Relaxed structures: amorphous In50Zn28Sn22 oxide

A learned potential made each cell by melting and quenching, and DFT then relaxed it at 0 K.

A cell of the glass, with its volume free (In20O59Sn9Zn11), relaxed in r2SCAN+rVV10:
99
Lattice="10.8351 0 0 0 10.8351 0 0 0 10.8351" pbc="T T T"
In 9.487 1.267 0.125
In 5.258 3.022 0.122
In 1.426 3.861 0.218
Sn 4.018 5.938 0.413
Sn 9.762 6.694 0.442
In 6.736 7.826 0.412
O 3.09 2.48 0.479
O 10.437 4.829 0.48
O 8.71 8.48 0.525
O 0.533 2.064 0.901
O 3.052 10.694 0.899
O 8.53 2.973 1.101
O 5.5 4.819 1.24
O 0.536 7.788 1.188
Zn 4.999 10.709 1.218
O 5.844 1.598 1.466
O 2.55 5.055 1.565
O 3.671 7.467 1.718
In 10.321 9.656 1.703
O 8.684 0.241 1.958
Sn 2.089 1.304 1.958
O 8.825 6.033 2.228
Zn 9.696 4.136 2.323
O 6.372 7.499 2.446
Zn 1.865 6.97 2.476
In 7.482 2.069 2.656
O 0.944 10.76 2.769
In 6.799 5.414 2.936
O 5.44 9.974 2.971
Zn 3.573 4.165 3.076
Sn 4.554 8.241 3.341
In 7.569 9.891 3.341
O 2.965 2.283 3.46
O 0.136 3.509 3.616
O 9.725 8.935 3.58
O 0.548 6.448 3.724
O 8.088 3.81 3.786
O 5.289 4.389 3.953
In 9.368 6.969 4.026
O 2.586 8.375 4.043
O 7.472 0.922 4.349
In 0.89 9.675 4.507
O 2.847 5.342 4.573
Zn 10.389 2.117 4.817
Sn 0.937 4.869 4.946
O 7.526 6.225 4.917
O 4.972 7.458 5.083
O 7.597 9.114 5.215
O 10.373 0.299 5.266
In 2.892 1.932 5.559
O 9.927 5.574 5.566
Zn 6.315 1.478 5.675
In 4.74 5.411 5.662
Zn 2.398 7.463 5.817
O 2.266 10.791 5.779
Sn 8.219 4.481 5.867
O 1.207 3.064 5.984
O 9.4 2.836 6.435
In 6.67 7.784 6.446
O 0.766 8.585 6.436
In 8.813 10.354 6.355
O 4.629 1.574 6.491
O 6.715 3.317 6.51
O 1.235 5.917 6.841
O 3.634 4.175 7.011
O 6.014 5.989 7.237
O 7.326 0.699 7.293
O 3.497 7.098 7.428
Sn 1.27 10.33 7.436
In 10.134 6.732 7.483
O 8.596 8.32 7.574
O 8.685 5.196 7.803
O 5.566 9.112 7.795
In 0.2 2.835 7.858
In 5.114 3.074 7.918
Zn 8.066 2.382 7.97
O 10.22 10.65 7.95
O 1.706 1.34 8.269
Sn 2.644 5.43 8.273
Zn 6.957 5.548 8.82
In 6.268 10.744 8.938
O 1.195 4.264 9.025
Sn 4.213 8.238 8.961
O 2.551 9.598 8.962
O 9.506 2.615 9.295
O 4.846 1.441 9.362
O 6.663 3.535 9.361
O 10.574 7.475 9.446
In 9.334 9.329 9.363
O 3.881 4.54 9.726
O 8.048 0.041 9.949
In 2.893 0.813 9.875
O 2.722 7 9.934
O 5.396 6.857 9.971
Zn 8.63 4.105 10.309
Zn 1.338 8.475 10.314
O 7.991 6.034 10.445
O 5.391 9.452 10.506
O 0.031 10.26 10.612

A cell of the glass, with its volume free (In20O60Sn9Zn12), relaxed in r2SCAN+rVV10:
101
Lattice="10.9639 0 0 0 10.9639 0 0 0 10.9639" pbc="T T T"
O 7.04 6.598 0.149
O 9.799 9.184 0.142
O 7.01 0.206 0.233
In 1.385 4.904 0.311
O 9.304 1.65 0.501
O 2.111 6.761 0.695
Sn 3.805 2.196 0.851
O 5.983 2.667 1.125
O 3.169 4.047 1.191
O 1.616 9.44 1.166
In 5.704 9.944 1.348
O 8.458 4.264 1.365
In 0.135 2.141 1.51
O 9.339 7.091 1.648
Zn 7.811 1.221 1.822
O 2.087 1.642 2.004
Zn 9.369 9.066 1.961
O 4.371 0.533 2.077
O 0.334 4.287 2.056
O 5.498 5.194 2.059
O 4.731 8.276 2.248
Zn 2.536 10.702 2.211
In 6.551 6.974 2.341
O 7.384 8.841 2.256
In 1.65 7.762 2.424
Sn 9.739 5.407 2.593
Sn 6.795 3.744 2.779
Zn 3.632 4.861 2.915
O 6.764 0.176 3.186
O 8.147 2.449 3.387
O 7.756 5.503 3.504
O 10.951 1.908 3.605
O 2.955 6.568 3.645
O 0.163 6.93 3.598
O 9.541 9.731 3.725
Zn 1.849 2.417 3.843
O 5.155 3.061 3.792
O 2.429 9.377 3.789
Sn 5.139 1.001 4.053
Sn 4.124 8.215 4.175
In 7.38 9.369 4.36
Zn 10.328 0.339 4.452
O 2.571 4.055 4.466
O 10.104 4.807 4.549
O 6.046 7.44 4.555
O 3.219 1.352 4.785
Zn 9.52 2.935 4.773
O 4.943 10.01 4.818
In 1.257 5.551 5.047
In 10.664 8.428 5.058
Zn 2.392 10.673 5.342
In 8.382 5.655 5.522
O 8.743 7.778 5.558
Zn 4.034 3.181 5.676
O 0.548 10.234 5.703
O 5.681 1.427 5.988
O 9.678 1.369 5.991
O 7.973 3.591 6.119
O 3.721 7.695 6.074
O 0.91 7.274 6.308
O 7.435 10.212 6.277
In 5.459 6.623 6.531
In 7.701 1.451 6.598
O 4.613 4.742 6.676
O 0.6 4.651 6.898
In 5.332 10.323 6.938
Zn 2.362 8.478 7.144
O 3.089 10.357 7.216
Zn 10.67 0.188 7.268
O 7.344 6.054 7.282
In 8.234 8.497 7.546
O 2.852 2.77 7.644
O 5.916 8.393 7.649
Zn 7.944 4.271 7.948
In 0.459 6.382 8.247
O 9.666 9.906 8.2
O 0.945 1.211 8.33
Sn 0.754 3.225 8.331
In 3.784 4.477 8.535
O 5.017 0.633 8.59
Sn 3.023 0.953 8.552
O 9.721 3.518 8.572
O 9.525 7.072 8.586
O 7.876 1.166 8.664
O 1.79 7.921 8.852
O 1.81 4.883 9.18
O 4.801 5.986 9.54
In 5.819 7.798 9.685
O 7.687 8.69 9.656
In 6.301 1.749 9.846
O 7.369 3.777 9.766
In 8.759 10.624 9.942
O 4.635 3.144 9.989
O 2.944 0.928 10.525
O 0.443 3.064 10.55
Sn 9.309 3.641 10.55
O 10.215 5.537 10.575
Sn 9.029 7.296 10.565
In 2.622 8.488 10.599
O 4.582 9.159 10.592
In 5.85 4.76 10.925

A cell of the glass, with its volume free (In20O59Sn9Zn11), relaxed in r2SCAN+rVV10:
99
Lattice="10.7882 0 0 0 10.7882 0 0 0 10.7882" pbc="T T T"
In 0.374 6.392 0.014
O 9.205 5.551 0.124
Zn 5.376 2.774 0.157
O 4.621 9.452 0.16
In 6.497 8.798 0.537
O 9.584 2.662 0.817
O 1.484 4.755 0.752
O 4.271 6.551 0.988
O 1.509 1.951 1.112
O 7.155 6.996 1.36
O 7.897 9.898 1.427
O 10.306 10.777 1.504
Sn 5.875 5.497 1.633
In 8.281 1.15 1.703
O 4.59 3.804 1.715
Zn 2.992 5.296 1.907
O 10.442 7.343 1.858
In 0.505 3.466 2.147
Zn 1.381 8.433 2.145
In 8.836 5.855 2.309
O 7.276 4.264 2.385
O 2.719 10.009 2.436
In 1.119 0.505 2.742
In 9.29 9.027 2.745
Zn 4.095 7.712 2.754
O 6.558 1.226 2.994
O 2.359 6.982 2.976
O 5.336 9.093 3.079
In 5.658 2.998 3.413
O 2.218 4.3 3.42
O 10.051 4.425 3.5
O 5.324 6.313 3.524
O 9.176 1.335 3.743
O 3.698 1.662 3.709
O 0.34 9.504 3.701
O 8.385 7.23 3.805
Sn 4.146 10.505 3.834
O 0.932 2.17 4.038
Zn 6.686 8.274 4.255
O 8.075 9.64 4.408
In 1.621 5.887 4.625
Sn 7.48 0.668 4.842
Sn 9.816 2.86 4.897
Sn 2.708 2.977 4.938
O 4.592 3.914 4.921
O 2.998 9.529 5.233
O 5.529 0.164 5.314
O 7.648 2.714 5.303
O 0.159 7.049 5.405
Sn 5.197 5.821 5.48
O 7.163 5.43 5.565
In 1.003 8.924 5.551
In 8.949 6.567 5.695
O 3.334 6.527 5.885
O 5.759 7.881 6.128
O 1.695 4.369 6.208
O 9.434 4.48 6.25
O 10.773 2.07 6.517
O 3.215 2.04 6.709
O 8.041 0.38 6.781
In 3.846 8.518 6.897
Zn 4.9 0.705 7.031
Sn 7.371 3.918 6.95
O 8.623 8.062 7.221
O 0.427 10.045 7.216
O 5.343 4.805 7.287
O 1.809 7.906 7.526
Zn 9.323 9.946 7.461
Zn 6.757 8.805 7.641
In 1.622 0.98 7.65
O 6.129 2.338 7.713
In 10.702 3.767 7.784
In 2.385 5.831 7.807
O 3.459 10.377 7.884
Zn 4.318 3.185 8.004
O 7.704 5.313 8.429
O 8.645 2.925 8.451
O 6.103 10.464 8.534
O 4.058 7.191 8.626
Sn 7.537 1.126 8.671
O 0.451 5.566 8.739
In 5.657 5.934 9.031
Sn 1.043 8.938 9.043
O 0.916 2.455 9.097
O 3.361 4.501 9.106
In 8.704 6.952 9.11
O 9.188 0.149 9.266
O 6.785 7.775 9.419
O 1.485 10.737 9.641
Zn 4.282 10.779 9.662
O 4.063 1.932 9.816
O 10.188 8.136 9.755
In 2.419 3.152 10.403
In 8.22 3.806 10.372
Zn 3.701 7.87 10.435
In 10.687 1.05 10.51
O 6.203 4.602 10.538
O 7.108 1.871 10.641
O 1.816 7.977 10.717
